Relaxed surfaces of BaNb7O9 (P4/mmm)

Miller indices refer to the conventional cell with roughly a = 4.2 Å, c = 12.4 Å. A slab's termination, or an adsorbate's site, needn't be the most stable one. Unless it was free, the lattice is the bulk crystal's, which may come from another functional.

A (001) slab with C added as an adsorbate (2 Ba, 1 C, 14 Nb and 18 O atoms), relaxed in RPBE with the first 22 atoms held:
35
Lattice="4.2438 4.2438 0 -4.2438 4.2438 0 0 0 26.3612" pbc="T T F"
O -2.122 2.122 6.668
O 2.122 2.122 6.668
Ba 0 0 6.798
Ba 0 4.244 6.798
Nb -2.122 2.122 8.748
O 0 2.122 8.677
Nb 2.122 2.122 8.748
O -2.122 4.244 8.677
O 2.122 4.244 8.677
O 0 6.366 8.677
Nb 0 2.122 10.799
Nb -2.122 4.244 10.799
Nb 2.122 4.244 10.799
Nb 0 6.366 10.799
O 0 0 10.87
O 0 4.244 10.87
Nb -2.122 2.122 12.955
O 0 2.122 12.955
Nb 2.122 2.122 12.955
O -2.122 4.244 12.955
O 2.122 4.244 12.955
O 0 6.366 12.955
O 0 0 15.063
O 0 4.244 15.063
Nb -0.067 2.122 15.151
Nb -2.122 4.177 15.151
Nb 2.122 4.311 15.151
Nb 0.067 6.366 15.151
Nb -2.122 2.122 17.144
O -0.048 2.122 17.14
O -2.122 4.196 17.14
O 2.122 4.292 17.14
O 0.048 6.366 17.14
Nb 2.122 2.122 17.525
C 2.122 2.122 19.313

A (001) slab with C added as an adsorbate (2 Ba, 1 C, 14 Nb and 18 O atoms), relaxed in RPBE with the first 24 atoms held:
35
Lattice="4.2438 4.2438 0 -4.2438 4.2438 0 0 0 26.3612" pbc="T T F"
O 0 2.122 6.677
O -2.122 4.244 6.677
O 2.122 4.244 6.677
O 0 6.366 6.677
Nb -2.122 2.122 6.781
Nb 2.122 2.122 6.781
Nb 0 2.122 8.717
Nb -2.122 4.244 8.717
Nb 2.122 4.244 8.717
Nb 0 6.366 8.717
O 0 0 8.836
O 0 4.244 8.836
Nb -2.122 2.122 10.907
O 0 2.122 10.907
Nb 2.122 2.122 10.907
O -2.122 4.244 10.907
O 2.122 4.244 10.907
O 0 6.366 10.907
O 0 0 12.991
O 0 4.244 12.991
Nb 0 2.122 13.063
Nb -2.122 4.244 13.063
Nb 2.122 4.244 13.063
Nb 0 6.366 13.063
Nb 2.093 6.366 15.017
Nb -2.111 6.369 15.122
O -0.02 2.12 15.178
O -2.116 4.234 15.188
O 2.131 4.256 15.178
O -0.005 6.365 15.166
O 2.05 2.141 17.154
Ba 0.122 4.168 17.196
Ba -4.117 4.332 17.2
O 1.725 6.352 17.335
C -1.617 2.191 18.256

A (001) slab (2 Ba, 14 Nb and 18 O atoms), relaxed in RPBE with the first 22 atoms held:
34
Lattice="4.2438 4.2438 0 -4.2438 4.2438 0 0 0 26.3612" pbc="T T F"
O -2.122 2.122 6.668
O 2.122 2.122 6.668
Ba 0 0 6.798
Ba 0 4.244 6.798
Nb -2.122 2.122 8.748
O 0 2.122 8.677
Nb 2.122 2.122 8.748
O -2.122 4.244 8.677
O 2.122 4.244 8.677
O 0 6.366 8.677
Nb 0 2.122 10.799
Nb -2.122 4.244 10.799
Nb 2.122 4.244 10.799
Nb 0 6.366 10.799
O 0 0 10.87
O 0 4.244 10.87
Nb -2.122 2.122 12.955
O 0 2.122 12.955
Nb 2.122 2.122 12.955
O -2.122 4.244 12.955
O 2.122 4.244 12.955
O 0 6.366 12.955
O 0 0 15.027
O 0 4.244 15.027
Nb 0 2.122 15.144
Nb -2.122 4.244 15.144
Nb 2.122 4.243 15.144
Nb 0 6.366 15.144
Nb -2.122 2.122 17.079
Nb 2.122 2.122 17.081
O 0 2.122 17.184
O -2.122 4.243 17.184
O 2.122 4.244 17.184
O 0 6.366 17.184

A (001) slab with N added as an adsorbate (2 Ba, 1 N, 14 Nb and 18 O atoms), relaxed in RPBE with the first 22 atoms held:
35
Lattice="4.2438 4.2438 0 -4.2438 4.2438 0 0 0 26.3612" pbc="T T F"
O -2.122 2.122 6.668
O 2.122 2.122 6.668
Ba 0 0 6.798
Ba 0 4.244 6.798
Nb -2.122 2.122 8.748
O 0 2.122 8.677
Nb 2.122 2.122 8.748
O -2.122 4.244 8.677
O 2.122 4.244 8.677
O 0 6.366 8.677
Nb 0 2.122 10.799
Nb -2.122 4.244 10.799
Nb 2.122 4.244 10.799
Nb 0 6.366 10.799
O 0 0 10.87
O 0 4.244 10.87
Nb -2.122 2.122 12.955
O 0 2.122 12.955
Nb 2.122 2.122 12.955
O -2.122 4.244 12.955
O 2.122 4.244 12.955
O 0 6.366 12.955
O 0 0 15.056
Nb -0.087 2.122 15.14
Nb -2.122 4.157 15.14
O 0 4.244 15.056
Nb 2.122 4.331 15.14
Nb 0.087 6.366 15.14
Nb -2.122 2.122 17.136
O -0.013 2.122 17.136
O -2.122 4.231 17.136
O 2.122 4.256 17.136
O 0.013 6.366 17.136
Nb 2.122 2.122 17.707
N 2.122 2.122 19.394

A (001) slab with O added as an adsorbate (2 Ba, 14 Nb and 19 O atoms), relaxed in RPBE with the first 22 atoms held:
35
Lattice="4.2438 4.2438 0 -4.2438 4.2438 0 0 0 26.3612" pbc="T T F"
O -2.122 2.122 6.668
O 2.122 2.122 6.668
Ba 0 0 6.798
Ba 0 4.244 6.798
Nb -2.122 2.122 8.748
O 0 2.122 8.677
Nb 2.122 2.122 8.748
O -2.122 4.244 8.677
O 2.122 4.244 8.677
O 0 6.366 8.677
Nb 0 2.122 10.799
Nb -2.122 4.244 10.799
Nb 2.122 4.244 10.799
Nb 0 6.366 10.799
O 0 0 10.87
O 0 4.244 10.87
Nb -2.122 2.122 12.955
O 0 2.122 12.955
Nb 2.122 2.122 12.955
O -2.122 4.244 12.955
O 2.122 4.244 12.955
O 0 6.366 12.955
O 0 0 15.051
Nb -0.075 2.122 15.124
Nb -2.122 4.169 15.124
O 0 4.244 15.051
Nb 2.122 4.319 15.124
Nb 0.075 6.366 15.124
Nb -2.122 2.122 17.122
O 0.04 2.122 17.159
O 2.122 4.203 17.159
O -2.122 4.285 17.159
O -0.04 6.366 17.159
Nb 2.122 2.122 17.646
O 2.122 2.122 19.361

A (001) slab with Cl added as an adsorbate (2 Ba, 1 Cl, 14 Nb and 18 O atoms), relaxed in RPBE with the first 24 atoms held:
35
Lattice="4.2438 4.2438 0 -4.2438 4.2438 0 0 0 26.3612" pbc="T T F"
O 0 2.122 6.677
O -2.122 4.244 6.677
O 2.122 4.244 6.677
O 0 6.366 6.677
Nb -2.122 2.122 6.781
Nb 2.122 2.122 6.781
Nb 0 2.122 8.717
Nb -2.122 4.244 8.717
Nb 2.122 4.244 8.717
Nb 0 6.366 8.717
O 0 0 8.836
O 0 4.244 8.836
Nb -2.122 2.122 10.907
O 0 2.122 10.907
Nb 2.122 2.122 10.907
O -2.122 4.244 10.907
O 2.122 4.244 10.907
O 0 6.366 10.907
O 0 0 12.991
O 0 4.244 12.991
Nb 0 2.122 13.063
Nb -2.122 4.244 13.063
Nb 2.122 4.244 13.063
Nb 0 6.366 13.063
O 0 2.122 15.115
Nb -2.1 2.122 15.165
Nb 2.1 2.122 15.165
O -2.122 4.244 15.171
O 2.122 4.244 15.171
O 0 6.366 15.206
O -1.908 2.122 17.122
O 1.908 2.122 17.122
Ba 0 4.255 17.425
Ba 0 8.476 17.425
Cl 0 6.366 19.622

A (001) slab with Cl added as an adsorbate (2 Ba, 1 Cl, 14 Nb and 18 O atoms), relaxed in RPBE with the first 24 atoms held:
35
Lattice="4.2438 4.2438 0 -4.2438 4.2438 0 0 0 26.3612" pbc="T T F"
O 0 2.122 6.677
O -2.122 4.244 6.677
O 2.122 4.244 6.677
O 0 6.366 6.677
Nb -2.122 2.122 6.781
Nb 2.122 2.122 6.781
Nb 0 2.122 8.717
Nb -2.122 4.244 8.717
Nb 2.122 4.244 8.717
Nb 0 6.366 8.717
O 0 0 8.836
O 0 4.244 8.836
Nb -2.122 2.122 10.907
O 0 2.122 10.907
Nb 2.122 2.122 10.907
O -2.122 4.244 10.907
O 2.122 4.244 10.907
O 0 6.366 10.907
O 0 0 12.991
O 0 4.244 12.991
Nb 0 2.122 13.063
Nb -2.122 4.244 13.063
Nb 2.122 4.244 13.063
Nb 0 6.366 13.063
O -0.014 2.103 15.142
O -2.141 4.23 15.142
Nb 2.12 6.364 15.136
Nb 2.122 2.122 15.167
O 2.135 4.232 15.166
O -0.011 6.379 15.166
O 2.008 2.008 17.107
O 2.041 6.285 17.176
Ba 0.146 0.146 17.27
Ba 0.381 4.625 17.906
Cl 3.263 3.263 19.784

A (001) slab with H added as an adsorbate (2 Ba, 1 H, 14 Nb and 18 O atoms), relaxed in r2SCAN with the first 22 atoms held:
35
Lattice="4.201 4.201 0 -4.201 4.201 0 0 0 26.2419" pbc="T T F"
O -2.101 2.101 6.657
O 2.101 2.101 6.657
Ba 0 0 6.786
Ba 0 4.201 6.786
O 0 2.101 8.631
O -2.101 4.201 8.631
O 2.101 4.201 8.631
O 0 6.302 8.631
Nb -2.101 2.101 8.713
Nb 2.101 2.101 8.713
Nb 0 2.101 10.738
Nb -2.101 4.201 10.738
Nb 2.101 4.201 10.738
Nb 0 6.302 10.738
O 0 0 10.813
O 0 4.201 10.813
Nb -2.101 2.101 12.872
O 0 2.101 12.872
Nb 2.101 2.101 12.872
O -2.101 4.201 12.872
O 2.101 4.201 12.872
O 0 6.302 12.872
O 0 4.201 14.91
O 4.201 4.201 14.91
Nb -0.014 2.1 15.04
Nb -2.101 4.187 15.04
Nb 2.1 4.216 15.039
Nb 0.015 6.301 15.039
Nb 2.099 6.3 17.003
O -0.011 2.1 17.057
Nb 2.099 2.099 17.071
O -2.101 4.19 17.057
O 2.1 4.209 17.057
O 0.008 6.301 17.057
H 2.092 2.092 18.861

A (001) slab with H added as an adsorbate (2 Ba, 1 H, 14 Nb and 18 O atoms), relaxed in r2SCAN with the first 24 atoms held:
35
Lattice="4.201 4.201 0 -4.201 4.201 0 0 0 26.2419" pbc="T T F"
O 0 2.101 6.68
O -2.101 4.201 6.68
O 2.101 4.201 6.68
O 0 6.302 6.68
Nb -2.101 2.101 6.783
Nb 2.101 2.101 6.783
Nb 0 2.101 8.706
Nb -2.101 4.201 8.706
Nb 2.101 4.201 8.706
Nb 0 6.302 8.706
O 0 0 8.827
O 0 4.201 8.827
Nb -2.101 2.101 10.87
O 0 2.101 10.87
Nb 2.101 2.101 10.87
O -2.101 4.201 10.87
O 2.101 4.201 10.87
O 0 6.302 10.87
O 0 0 12.929
O 0 4.201 12.929
Nb 0 2.101 13.004
Nb -2.101 4.201 13.004
Nb 2.101 4.201 13.004
Nb 0 6.302 13.004
Nb 2.103 2.103 14.935
Nb 2.099 6.3 15.013
O 0.013 2.101 15.118
O -2.1 4.214 15.118
O 2.101 4.188 15.121
O -0.013 6.302 15.121
Ba 0.01 0.01 16.916
Ba -0.012 4.189 16.916
O -2.097 2.104 17.056
O 2.042 2.042 17.318
H 2.159 2.159 18.271

A (001) slab with N added as an adsorbate (2 Ba, 1 N, 14 Nb and 18 O atoms), relaxed in r2SCAN with the first 22 atoms held:
35
Lattice="4.201 4.201 0 -4.201 4.201 0 0 0 26.2419" pbc="T T F"
O -2.101 2.101 6.657
O 2.101 2.101 6.657
Ba 0 0 6.786
Ba 0 4.201 6.786
O 0 2.101 8.631
O -2.101 4.201 8.631
O 2.101 4.201 8.631
O 0 6.302 8.631
Nb -2.101 2.101 8.713
Nb 2.101 2.101 8.713
Nb 0 2.101 10.738
Nb -2.101 4.201 10.738
Nb 2.101 4.201 10.738
Nb 0 6.302 10.738
O 0 0 10.813
O 0 4.201 10.813
Nb -2.101 2.101 12.872
O 0 2.101 12.872
Nb 2.101 2.101 12.872
O -2.101 4.201 12.872
O 2.101 4.201 12.872
O 0 6.302 12.872
O 0 0 14.943
O 0.001 4.202 14.943
Nb -0.089 2.101 15.029
Nb -2.1 4.112 15.029
Nb 2.101 4.292 15.033
Nb 0.091 6.302 15.033
Nb -2.1 2.101 17.016
O -0.005 2.103 17.009
O -2.098 4.196 17.009
O 2.103 4.209 17.011
O 0.008 6.304 17.011
Nb 2.103 2.103 17.58
N 2.102 2.102 19.247

A (001) slab (2 Ba, 14 Nb and 18 O atoms), relaxed in r2SCAN with the first 22 atoms held:
34
Lattice="4.201 4.201 0 -4.201 4.201 0 0 0 26.2419" pbc="T T F"
O -2.101 2.101 6.657
O 2.101 2.101 6.657
Ba 0 0 6.786
Ba 0 4.201 6.786
O 0 2.101 8.631
O -2.101 4.201 8.631
O 2.101 4.201 8.631
O 0 6.302 8.631
Nb -2.101 2.101 8.713
Nb 2.101 2.101 8.713
Nb 0 2.101 10.738
Nb -2.101 4.201 10.738
Nb 2.101 4.201 10.738
Nb 0 6.302 10.738
O 0 0 10.813
O 0 4.201 10.813
Nb -2.101 2.101 12.872
O 0 2.101 12.872
Nb 2.101 2.101 12.872
O -2.101 4.201 12.872
O 2.101 4.201 12.872
O 0 6.302 12.872
O 0.001 0.001 14.917
O 0.001 4.202 14.918
Nb 0 2.101 15.036
Nb -2.1 4.201 15.036
Nb 2.102 4.201 15.036
Nb 0 6.303 15.036
Nb -2.098 2.103 16.96
Nb 2.103 2.103 16.961
O 0.001 2.102 17.061
O -2.099 4.202 17.061
O 2.101 4.202 17.061
O 0.001 6.302 17.061

A (001) slab (2 Ba, 14 Nb and 18 O atoms), relaxed in HSE06+D4 with the first 22 atoms held:
34
Lattice="4.201 4.201 0 -4.201 4.201 0 0 0 26.2419" pbc="T T F"
O -2.101 2.101 6.657
O 2.101 2.101 6.657
Ba 0 0 6.786
Ba 0 4.201 6.786
O 0 2.101 8.631
O -2.101 4.201 8.631
O 2.101 4.201 8.631
O 0 6.302 8.631
Nb -2.101 2.101 8.713
Nb 2.101 2.101 8.713
Nb 0 2.101 10.738
Nb -2.101 4.201 10.738
Nb 2.101 4.201 10.738
Nb 0 6.302 10.738
O 0 0 10.813
O 0 4.201 10.813
Nb -2.101 2.101 12.872
O 0 2.101 12.872
Nb 2.101 2.101 12.872
O -2.101 4.201 12.872
O 2.101 4.201 12.872
O 0 6.302 12.872
O 0 0 14.891
O 0 4.201 14.891
Nb 0 2.101 15.004
Nb -2.101 4.201 15.004
Nb 2.101 4.201 15.004
Nb 0 6.302 15.004
Nb -2.101 2.101 16.904
Nb 2.101 2.101 16.904
O 0 2.101 17.01
O -2.101 4.201 17.01
O 2.101 4.201 17.01
O 0 6.302 17.01

A (001) slab with H added as an adsorbate (2 Ba, 1 H, 14 Nb and 18 O atoms), relaxed in HSE06+D4 with the first 22 atoms held:
35
Lattice="4.201 4.201 0 -4.201 4.201 0 0 0 26.2419" pbc="T T F"
O -2.101 2.101 6.657
O 2.101 2.101 6.657
Ba 0 0 6.786
Ba 0 4.201 6.786
O 0 2.101 8.631
O -2.101 4.201 8.631
O 2.101 4.201 8.631
O 0 6.302 8.631
Nb -2.101 2.101 8.713
Nb 2.101 2.101 8.713
Nb 0 2.101 10.738
Nb -2.101 4.201 10.738
Nb 2.101 4.201 10.738
Nb 0 6.302 10.738
O 0 0 10.813
O 0 4.201 10.813
Nb -2.101 2.101 12.872
O 0 2.101 12.872
Nb 2.101 2.101 12.872
O -2.101 4.201 12.872
O 2.101 4.201 12.872
O 0 6.302 12.872
O 0 0 14.879
O 0 4.201 14.879
Nb -0.019 2.1 15.009
Nb -2.101 4.182 15.009
Nb 2.1 4.221 15.009
Nb 0.02 6.301 15.009
Nb -2.1 2.101 16.951
O -0.008 2.101 17.007
Nb 2.101 2.101 17.016
O -2.1 4.193 17.007
O 2.101 4.21 17.007
O 0.009 6.302 17.007
H 2.1 2.1 18.796

A (001) slab with N added as an adsorbate (2 Ba, 1 N, 14 Nb and 18 O atoms), relaxed in HSE06+D4 with the first 22 atoms held:
35
Lattice="4.201 4.201 0 -4.201 4.201 0 0 0 26.2419" pbc="T T F"
O -2.101 2.101 6.657
O 2.101 2.101 6.657
Ba 0 0 6.786
Ba 0 4.201 6.786
O 0 2.101 8.631
O -2.101 4.201 8.631
O 2.101 4.201 8.631
O 0 6.302 8.631
Nb -2.101 2.101 8.713
Nb 2.101 2.101 8.713
Nb 0 2.101 10.738
Nb -2.101 4.201 10.738
Nb 2.101 4.201 10.738
Nb 0 6.302 10.738
O 0 0 10.813
O 0 4.201 10.813
Nb -2.101 2.101 12.872
O 0 2.101 12.872
Nb 2.101 2.101 12.872
O -2.101 4.201 12.872
O 2.101 4.201 12.872
O 0 6.302 12.872
O 0 0 14.909
O 0 4.201 14.909
Nb -0.106 2.1 14.998
Nb -2.101 4.095 14.998
Nb 2.1 4.307 14.996
Nb 0.106 6.301 14.996
O -0.013 2.1 16.957
O -2.101 4.188 16.957
O 2.1 4.212 16.956
O 0.011 6.301 16.956
Nb 2.1 6.301 16.965
Nb 2.099 2.099 17.529
N 2.103 2.103 19.179

A (001) slab with H added as an adsorbate (2 Ba, 1 H, 14 Nb and 18 O atoms), relaxed in RPBE with the first 22 atoms held:
35
Lattice="4.2438 4.2438 0 -4.2438 4.2438 0 0 0 26.3612" pbc="T T F"
O -2.122 2.122 6.668
O 2.122 2.122 6.668
Ba 0 0 6.798
Ba 0 4.244 6.798
Nb -2.122 2.122 8.748
O 0 2.122 8.677
Nb 2.122 2.122 8.748
O -2.122 4.244 8.677
O 2.122 4.244 8.677
O 0 6.366 8.677
Nb 0 2.122 10.799
Nb -2.122 4.244 10.799
Nb 2.122 4.244 10.799
Nb 0 6.366 10.799
O 0 0 10.87
O 0 4.244 10.87
Nb -2.122 2.122 12.955
O 0 2.122 12.955
Nb 2.122 2.122 12.955
O -2.122 4.244 12.955
O 2.122 4.244 12.955
O 0 6.366 12.955
O 0 0 15.021
O 0 4.244 15.021
Nb -0.014 2.122 15.149
Nb -2.122 4.23 15.149
Nb 2.122 4.258 15.149
Nb 0.014 6.366 15.149
Nb -2.122 2.122 17.124
O -0.012 2.122 17.18
Nb 2.122 2.122 17.191
O -2.122 4.232 17.18
O 2.122 4.256 17.18
O 0.012 6.366 17.18
H 2.122 2.122 18.993

A (001) slab with H added as an adsorbate (2 Ba, 1 H, 14 Nb and 18 O atoms), relaxed in RPBE with the first 24 atoms held:
35
Lattice="4.2438 4.2438 0 -4.2438 4.2438 0 0 0 26.3612" pbc="T T F"
O 0 2.122 6.677
O -2.122 4.244 6.677
O 2.122 4.244 6.677
O 0 6.366 6.677
Nb -2.122 2.122 6.781
Nb 2.122 2.122 6.781
Nb 0 2.122 8.717
Nb -2.122 4.244 8.717
Nb 2.122 4.244 8.717
Nb 0 6.366 8.717
O 0 0 8.836
O 0 4.244 8.836
Nb -2.122 2.122 10.907
O 0 2.122 10.907
Nb 2.122 2.122 10.907
O -2.122 4.244 10.907
O 2.122 4.244 10.907
O 0 6.366 10.907
O 0 0 12.991
O 0 4.244 12.991
Nb 0 2.122 13.063
Nb -2.122 4.244 13.063
Nb 2.122 4.244 13.063
Nb 0 6.366 13.063
Nb -2.11 2.122 15.008
Nb 2.118 2.122 15.098
O -0.012 2.122 15.209
O -2.123 4.228 15.196
O 2.121 4.26 15.196
O 0.021 6.366 15.184
Ba -0.028 4.307 17.026
Ba -0.028 8.424 17.026
O -2.042 6.366 17.167
O 1.931 6.366 17.533
H -2.014 2.122 18.463

A (001) slab with OH added as an adsorbate (2 Ba, 1 H, 14 Nb and 19 O atoms), relaxed in RPBE with the first 22 atoms held:
36
Lattice="4.2438 4.2438 0 -4.2438 4.2438 0 0 0 26.3612" pbc="T T F"
O -2.122 2.122 6.668
O 2.122 2.122 6.668
Ba 0 0 6.798
Ba 0 4.244 6.798
Nb -2.122 2.122 8.748
O 0 2.122 8.677
Nb 2.122 2.122 8.748
O -2.122 4.244 8.677
O 2.122 4.244 8.677
O 0 6.366 8.677
Nb 0 2.122 10.799
Nb -2.122 4.244 10.799
Nb 2.122 4.244 10.799
Nb 0 6.366 10.799
O 0 0 10.87
O 0 4.244 10.87
Nb -2.122 2.122 12.955
O 0 2.122 12.955
Nb 2.122 2.122 12.955
O -2.122 4.244 12.955
O 2.122 4.244 12.955
O 0 6.366 12.955
O -0.004 4.243 15.033
O 4.24 4.244 15.033
Nb -2.127 4.226 15.142
Nb 2.117 4.263 15.14
Nb 0.018 6.365 15.144
Nb 0.002 2.121 15.168
Nb 2.103 6.364 17.112
O -0.021 2.121 17.199
O -2.123 4.234 17.171
O 2.122 4.25 17.171
O 0.002 6.365 17.185
Nb 2.108 2.121 17.265
O 2.083 2.114 19.241
H 1.251 2.064 19.737

A (001) slab with N added as an adsorbate (2 Ba, 1 N, 14 Nb and 18 O atoms), relaxed in RPBE with the first 16 atoms held:
35
Lattice="4.2438 4.2438 0 -4.2438 4.2438 0 0 0 26.3612" pbc="T T F"
O -2.122 2.122 6.668
O 2.122 2.122 6.668
Ba 0 0 6.798
Ba 0 4.244 6.798
Nb -2.122 2.122 8.748
O 0 2.122 8.677
Nb 2.122 2.122 8.748
O -2.122 4.244 8.677
O 2.122 4.244 8.677
O 0 6.366 8.677
Nb 0 2.122 10.799
Nb -2.122 4.244 10.799
Nb 2.122 4.244 10.799
Nb 0 6.366 10.799
O 0 0 10.87
O 0 4.244 10.87
O -0.002 2.122 12.936
O -2.122 4.242 12.936
O 2.122 4.246 12.936
O 0.002 6.366 12.936
Nb -2.122 2.122 13.041
Nb 2.122 2.122 12.951
O 0 0 15.062
Nb -0.082 2.122 15.14
Nb -2.122 4.162 15.14
O 0 4.244 15.062
Nb 2.122 4.326 15.139
Nb 0.082 6.366 15.139
O -0.014 2.122 17.136
O -2.122 4.229 17.136
O 2.122 4.258 17.136
O 0.014 6.366 17.136
Nb 2.121 6.365 17.136
Nb 2.121 2.121 17.707
N 2.124 2.124 19.394

A (100) slab (3 Ba, 21 Nb and 27 O atoms), relaxed in r2SCAN with the first 17 atoms held:
51
Lattice="4.201 0 0 0 12.443 0 0 0 26.3025" pbc="T T F"
Ba 0 0 12.101
O 2.101 2.001 12.101
Nb 2.101 4.088 12.101
O 0 4.163 12.101
O 2.101 6.222 12.101
O 0 8.28 12.101
Nb 2.101 8.355 12.101
O 2.101 10.442 12.101
O 2.101 0 14.202
O 0 2.001 14.202
Nb 2.101 2.096 14.202
Nb 0 4.088 14.202
O 0 6.222 14.202
Nb 2.101 6.222 14.202
Nb 0 8.355 14.202
Nb 2.101 10.348 14.202
O 0 10.442 14.202
O 2.101 2.039 7.931
O 0 4.109 7.889
O 2.101 6.222 7.9
O 0 8.334 7.889
O 2.101 10.404 7.931
Nb 2.101 4.094 7.999
Nb 2.101 8.349 7.999
Ba 0 0 8.063
O 2.101 0 9.899
Nb 2.101 2.122 9.947
Nb 0 4.099 9.921
Nb 2.101 6.222 9.907
Nb 0 8.344 9.921
Nb 2.101 10.321 9.947
O 0 2 10.028
O 0 10.443 10.028
O 0 6.222 10.053
Ba 0 0 16.349
O 2.101 2 16.335
O 0 4.175 16.328
O 0 8.268 16.328
O 2.101 10.443 16.335
Nb 2.101 4.094 16.4
O 2.101 6.222 16.353
Nb 2.101 8.349 16.4
O 2.101 0 18.29
Nb 2.101 2.071 18.325
Nb 2.101 10.373 18.325
Nb 0 4.121 18.352
Nb 2.101 6.222 18.388
Nb 0 8.322 18.352
O 0 2.057 18.54
O 0 10.386 18.54
O 0 6.222 18.804

A (112) slab (4 Ba, 28 Nb and 36 O atoms), relaxed in r2SCAN:
68
Lattice="5.9411 0 0 0 13.7886 0 0 0 26.5227" pbc="T T F"
O 0.045 5.78 7.978
O 3.015 2.382 8.44
Nb 3.015 9.332 8.583
Nb 1.515 6.974 8.886
Nb 4.516 6.973 8.886
O 1.528 13.672 8.92
O 4.503 13.672 8.92
O 3.015 11.222 9.133
Ba 0.045 11.562 9.233
Nb 0.045 4.335 9.381
Nb 1.615 1.714 9.607
Nb 4.416 1.713 9.607
O 1.558 8.885 9.779
O 4.472 8.884 9.779
O 3.015 6.213 10.078
Nb 3.015 13.122 10.129
O 1.536 3.672 10.591
O 4.496 3.672 10.591
O 0.045 1.175 11.043
Nb 0.045 8.077 11
Nb 1.466 5.621 11.416
Nb 4.565 5.621 11.415
O 1.521 12.361 11.482
O 4.51 12.361 11.482
Nb 3.015 3.006 11.889
O 0.045 9.942 11.987
Ba 3.015 9.972 12.033
Nb 1.527 0.499 12.316
Nb 4.503 0.499 12.316
O 1.539 7.487 12.373
O 4.492 7.487 12.373
O 0.045 4.93 12.801
Nb 0.045 11.844 12.861
O 1.53 2.415 13.261
O 4.501 2.414 13.261
Nb 3.015 6.773 13.662
O 3.015 13.688 13.722
O 1.521 11.13 14.15
O 4.51 11.13 14.15
Nb 1.533 4.33 14.207
Nb 4.498 4.33 14.207
Ba 0.045 8.645 14.49
O 3.015 8.676 14.536
Nb 0.045 1.823 14.633
O 1.539 6.257 15.04
O 4.491 6.257 15.04
Nb 1.595 12.996 15.107
Nb 4.436 12.996 15.107
O 3.015 3.654 15.48
Nb 3.015 10.541 15.522
O 1.525 1.157 15.931
O 4.506 1.157 15.932
Nb 0.045 5.496 16.394
O 0.045 12.405 16.444
O 1.502 9.733 16.743
O 4.528 9.733 16.743
Nb 1.445 3.116 16.915
Nb 4.586 3.115 16.915
Nb 3.015 0.494 17.142
Ba 3.015 7.055 17.29
O 0.045 7.395 17.39
O 1.532 4.946 17.603
O 4.499 4.946 17.603
Nb 1.545 11.645 17.637
Nb 4.486 11.644 17.637
Nb 0.045 9.286 17.94
O 0.045 2.447 18.082
O 3.015 12.838 18.545

A (201) slab (5 Ba, 35 Nb and 45 O atoms), relaxed in r2SCAN with the first 31 atoms held:
85
Lattice="4.201 0 0 0 25.2381 0 0 0 26.156" pbc="T T F"
O 0 20.434 11.349
Nb 0 7.889 11.362
Nb 2.101 20.508 11.362
O 0 9.947 11.709
Nb 2.101 9.854 11.694
O 2.101 22.566 11.709
O 2.101 11.92 12.042
Ba 0 24.539 12.042
O 2.101 1.274 12.376
O 0 13.893 12.376
Nb 2.101 13.986 12.391
Nb 2.101 3.331 12.723
O 0 3.405 12.735
Nb 0 15.95 12.723
O 2.101 5.435 13.078
O 0 18.055 13.078
Nb 2.101 18.055 13.078
O 0 7.465 13.421
Nb 2.101 7.54 13.433
Nb 0 20.159 13.433
O 2.101 9.597 13.781
Nb 2.101 22.123 13.765
O 0 22.216 13.781
Ba 0 11.57 14.114
O 2.101 24.189 14.114
O 0 0.924 14.447
O 2.101 13.543 14.447
Nb 2.101 1.017 14.462
Nb 0 2.982 14.794
Nb 2.101 15.601 14.794
O 0 15.675 14.807
O 0 14.817 7.986
Ba 0 0.29 8.092
O 2.101 2.035 8.274
Nb 2.101 14.934 8.321
O 0 4.065 8.602
O 0 18.881 8.6
Nb 2.101 4.067 8.724
Nb 0 16.762 8.675
O 2.101 6.148 8.973
Nb 2.101 18.762 8.993
O 0 8.237 9.327
Nb 2.101 8.237 9.424
Nb 0 20.86 9.362
O 0 22.948 9.517
O 2.101 10.279 9.692
Nb 2.101 22.755 9.693
O 2.101 24.862 9.702
Ba 0 12.1 10.072
O 2.101 14.202 10.211
O 0 1.614 10.337
Nb 2.101 1.775 10.309
Nb 0 3.71 10.616
Nb 2.101 16.313 10.577
O 0 16.437 10.68
Nb 2.101 5.841 10.971
O 2.101 18.408 10.99
O 0 5.781 11.074
O 0 5.097 15.073
Nb 2.101 5.116 15.175
O 2.101 17.655 15.163
O 0 19.677 15.477
Nb 2.101 19.736 15.533
Nb 0 7.191 15.551
O 0 9.271 15.77
O 2.101 21.793 15.864
Nb 2.101 9.329 15.996
O 2.101 11.318 16.023
Nb 2.101 13.322 16.423
O 2.101 0.661 16.468
Ba 0 24.149 16.57
Nb 2.101 2.646 16.706
O 0 13.237 16.659
O 0 2.651 16.815
Nb 0 15.282 16.776
O 2.101 4.684 17.196
Nb 2.101 17.315 17.188
Nb 2.101 6.69 17.426
O 0 6.732 17.521
Nb 0 19.322 17.453
O 0 17.214 17.628
O 2.101 8.703 17.73
Nb 2.101 21.419 17.802
O 0 21.252 18.128
O 2.101 23.248 18.081
